Relaxed crystal structures

HC(NH2)2SnI3 (Amm2), relaxed in r2SCAN:
{"group": "Amm2", "cell": {"a": 6.483, "b": 8.694, "c": 9.132}, "sites": [["Sn", "2a", 0, 0, 0], ["C", "2b", 0.5, 0, 0.4751], ["N", "4c", 0.3226, 0, 0.5423], ["H", "2b", 0.5, 0, 0.3563], ["H", "4c", 0.1925, 0, 0.4818], ["H", "4c", 0.3103, 0, 0.6528], ["I", "2b", 0.5, 0, -0.0155], ["I", "4d", 0, 0.2429, 0.278]]}

CH3NH3SnI3 (R3m), relaxed in r2SCAN:
{"group": "R3m", "cell": {"a": 8.824, "c": 11.358}, "sites": [["Sn", "3a", 0, 0, 0], ["I", "9b", 0.8355, 0.1645, 0.1407], ["N", "3a", 0, 0, 0.5766], ["C", "3a", 0, 0, 0.4454], ["H", "9b", 0.0621, 0.9379, 0.6115], ["H", "9b", 0.9326, 0.0674, 0.415]]}

NH4SnI3 (R3m), relaxed in r2SCAN:
{"group": "R3m", "cell": {"a": 8.82, "c": 11.159}, "sites": [["Sn", "3a", 0, 0, 0], ["I", "9b", 0.8349, 0.1651, 0.1445], ["N", "3a", 0, 0, 0.5804], ["H", "9b", 0.0629, 0.9371, 0.6139], ["H", "3a", 0, 0, 0.4892]]}

NH4I (P-43m), relaxed in r2SCAN:
{"group": "P-43m", "cell": {"a": 4.324}, "sites": [["I", "1a", 0, 0, 0], ["N", "1b", 0.5, 0.5, 0.5], ["H", "4e", 0.3623, 0.3623, 0.3623]]}

NH4I7 (R3m), no spin, relaxed in r2SCAN:
{"group": "R3m", "cell": {"a": 13.169, "c": 8.702}, "sites": [["I", "3a", 0, 0, 0], ["I", "9b", 0.1307, 0.8693, 0.223], ["I", "9b", 0.8873, 0.1127, 0.7719], ["N", "3a", 0, 0, 0.4575], ["H", "3a", 0, 0, 0.5749], ["H", "9b", 0.0424, 0.9576, 0.4163]]}

NH4I7 (R3m), relaxed in r2SCAN:
{"group": "R3m", "cell": {"a": 12.126, "c": 9.729}, "sites": [["I", "3a", 0, 0, 0], ["I", "9b", 0.126, 0.874, 0.234], ["I", "9b", 0.8816, 0.1184, 0.7795], ["N", "3a", 0, 0, 0.4933], ["H", "3a", 0, 0, 0.5987], ["H", "9b", 0.9544, 0.0456, 0.4567]]}

NH4I7 (R3m), relaxed in r2SCAN:
{"group": "R3m", "cell": {"a": 16.669, "c": 7.859}, "sites": [["I", "3a", 0, 0, 0], ["I", "9b", 0.9064, 0.0936, 0.229], ["I", "9b", 0.1619, 0.8381, 1.0982], ["N", "3a", 0, 0, 0.5446], ["H", "3a", 0, 0, 0.6765], ["H", "9b", 0.0331, 0.9669, 0.4981]]}

RbI7 (R3m), no spin, relaxed in r2SCAN:
{"group": "R3m", "cell": {"a": 15.752, "c": 8.704}, "sites": [["I", "3a", 0, 0, 0], ["I", "9b", 0.9117, 0.0883, 0.2459], ["I", "9b", 0.1816, 0.8184, 1.1603], ["Rb", "3a", 0, 0, 0.5697]]}

NH4SnN2I3 (R3m), relaxed in r2SCAN:
{"group": "R3m", "cell": {"a": 8.824, "c": 13.791}, "sites": [["Sn", "3a", 0, 0, 0], ["I", "9b", 0.8384, 0.1616, 0.1112], ["N", "3a", 0, 0, 0.6054], ["H", "9b", 0.0627, 0.9373, 0.6331], ["H", "3a", 0, 0, 0.5314], ["N", "3a", 0, 0, 0.3843], ["N", "3a", 0, 0, 0.3051]]}

NH4Sn2I5 (I222), relaxed in r2SCAN:
{"group": "I222", "cell": {"a": 8.755, "b": 8.5, "c": 11.995}, "sites": [["I", "2a", 0, 0, 0], ["Sn", "4i", 0, 0, 0.2457], ["I", "8k", 0.1924, 0.3125, 0.2361], ["N", "2d", 0, 0.5, 0], ["H", "8k", 0.0669, 0.4308, 0.051]]}

NH4Sn2I5 (P31m), relaxed in r2SCAN:
{"group": "P31m", "cell": {"a": 8.605, "c": 6.29}, "sites": [["Sn", "2b", "1/3", "2/3", 0], ["I", "2b", "1/3", "2/3", 0.5425], ["I", "3c", 0.2752, 0, 0.0188], ["N", "1a", 0, 0, 0.4887], ["H", "1a", 0, 0, 0.6515], ["H", "3c", 0.1116, 0, 0.4311]]}

NH4SnI5 (P-42m), relaxed in r2SCAN:
{"group": "P-42m", "cell": {"a": 7.735, "c": 6.997}, "sites": [["I", "1a", 0, 0, 0], ["Sn", "1b", 0.5, 0.5, 0.5], ["I", "4n", 0.3025, 0.3025, 0.2616], ["N", "1c", 0, 0, 0.5], ["H", "4n", 0.076, 0.076, 0.414]]}

NH4SnI5 (P-42m), no spin, relaxed in r2SCAN:
{"group": "P-42m", "cell": {"a": 7.778, "c": 6.898}, "sites": [["I", "1a", 0, 0, 0], ["Sn", "1b", 0.5, 0.5, 0.5], ["I", "4n", 0.3, 0.3, 0.2684], ["N", "1c", 0, 0, 0.5], ["H", "4n", 0.0747, 0.0747, 0.588]]}

NH4SnI5 (R3m), no spin, relaxed in r2SCAN:
{"group": "R3m", "cell": {"a": 9.848, "c": 13.854}, "sites": [["I", "3a", 0, 0, 0], ["I", "3a", 0, 0, 0.2404], ["Sn", "3a", 0, 0, 0.4364], ["I", "9b", 0.143, 0.857, 0.5316], ["N", "3a", 0, 0, 0.7438], ["H", "3a", 0, 0, 0.6702], ["H", "9b", 0.9434, 0.0566, 0.7693]]}

NH4SnI5 (P-42m), relaxed in r2SCAN:
{"group": "P-42m", "cell": {"a": 5.998, "c": 9.55}, "sites": [["I", "1a", 0, 0, 0], ["Sn", "1b", 0.5, 0.5, 0.5], ["I", "4n", 0.2485, 0.2485, 0.3223], ["N", "1d", 0.5, 0.5, 0], ["H", "4n", 0.4015, 0.4015, 0.0625]]}
